Relaxed surfaces of Ta3CN (R3m)

Miller indices refer to the conventional cell with roughly a = 3.1 Å, c = 22.4 Å. A slab's termination, or an adsorbate's site, needn't be the most stable one. Unless it was free, the lattice is the bulk crystal's, which may come from another functional.

A (01-15) slab (6 C, 6 N and 18 Ta atoms), relaxed in PBEsol with the first 10 atoms held:
30
Lattice="3.0824 0 0 1.5412 8.7153 0 0 0 26.8514" pbc="T T F"
Ta 1.541 3.625 12.041
C 3.082 2.122 12.184
Ta 1.541 0.577 12.301
N 1.541 7.697 12.389
Ta 3.082 6.167 12.515
Ta 3.082 2.262 14.336
C 1.541 0.759 14.479
Ta 1.541 7.93 14.597
N 3.082 6.334 14.684
Ta 1.541 4.804 14.811
C 3.083 4.947 7.502
N 3.083 1.803 7.636
Ta 1.542 6.422 7.642
Ta 1.542 3.396 7.801
Ta 1.542 0.338 8.022
Ta 3.083 5.02 9.806
C 1.542 3.515 9.885
Ta 3.083 1.957 9.99
N 1.541 0.372 10.084
Ta 1.541 7.551 10.236
Ta 1.541 0.878 16.642
C 1.541 8.088 16.79
Ta 3.082 6.552 16.868
Ta 3.082 3.444 17.042
N 1.541 4.956 16.962
Ta 1.54 8.1 18.897
Ta 1.54 5.064 19.009
Ta 1.54 2.085 19.191
C 3.082 6.62 19.212
N 3.081 3.484 19.358

A (0001) slab (2 C, 2 N and 6 Ta atoms), relaxed in PBEsol with the first 4 atoms held:
10
Lattice="3.0824 0 0 -1.5412 2.6695 0 0 0 28.5615" pbc="T T F"
Ta 0 0 12.366
N 1.541 0.89 13.617
Ta 0 1.78 14.944
C 0 0 16.213
Ta 0 0 7.5
C 1.541 0.89 8.707
Ta 0 1.78 9.943
Ta 1.541 0.89 17.431
Ta 0 1.78 19.961
N 0 0 20.813

A (01-18) slab (6 C, 6 N and 18 Ta atoms), relaxed in PBEsol with the first 12 atoms held:
30
Lattice="3.0824 0 0 0 10.3362 0 0 0 26.2442" pbc="T T F"
N 1.541 5.116 11.052
Ta 0 6.691 11.321
C 1.541 8.224 11.55
Ta 0 9.721 11.744
Ta 1.541 1.758 12.771
N 0 3.278 12.988
Ta 1.541 4.853 13.256
C 0 6.386 13.485
Ta 1.541 7.882 13.679
Ta 0 10.255 14.706
N 1.541 1.439 14.923
Ta 0 3.014 15.192
Ta 0 0.214 7.591
C 1.541 1.689 7.617
Ta 0 3.098 8.108
Ta 1.541 5.55 9.033
N 0 7.004 8.959
Ta 1.541 8.474 9.385
C 0 10.051 9.62
Ta 1.541 1.213 9.874
Ta 0 3.588 10.843
C 1.541 4.544 15.407
Ta 0 6.052 15.641
Ta 1.541 8.507 16.723
N 0 9.927 16.914
Ta 1.541 1.164 16.96
C 0 2.599 17.497
Ta 1.541 4.091 17.48
Ta 0 6.516 18.43
N 1.541 7.705 18.611

A (0 1 -1 11) slab (7 C, 7 N and 21 Ta atoms), relaxed in PBEsol with the first 13 atoms held:
35
Lattice="3.0824 0 0 1.5412 12.3275 0 0 0 25.7472" pbc="T T F"
C 3.082 9.593 11.162
Ta 3.082 3.015 11.353
Ta 1.541 11.041 11.589
N 1.541 4.483 11.806
Ta 3.082 5.996 12.318
C 1.541 7.474 12.785
Ta 1.541 0.896 12.976
Ta 3.082 8.921 13.212
N 3.082 2.363 13.429
Ta 1.541 3.876 13.941
C 3.082 5.354 14.408
Ta 1.541 11.104 14.599
Ta 1.541 6.802 14.835
Ta 3.081 0.133 7.6
C 1.54 1.587 7.842
Ta 3.082 7.312 8.382
N 1.541 8.771 8.354
Ta 3.082 2.93 8.489
Ta 3.082 10.146 9.06
C 1.54 11.68 9.532
Ta 1.541 5.09 9.734
Ta 1.54 0.808 10.005
N 3.082 6.564 10.246
Ta 1.541 8.11 10.676
N 1.541 0.216 15.035
Ta 3.083 1.713 15.551
C 1.541 3.196 15.996
Ta 3.083 9.045 16.326
Ta 3.083 4.655 16.428
N 1.541 10.439 16.719
Ta 3.083 11.993 17.036
Ta 1.542 6.801 17.723
C 3.083 1.014 17.812
Ta 1.541 2.457 17.925
N 3.083 7.966 18.058
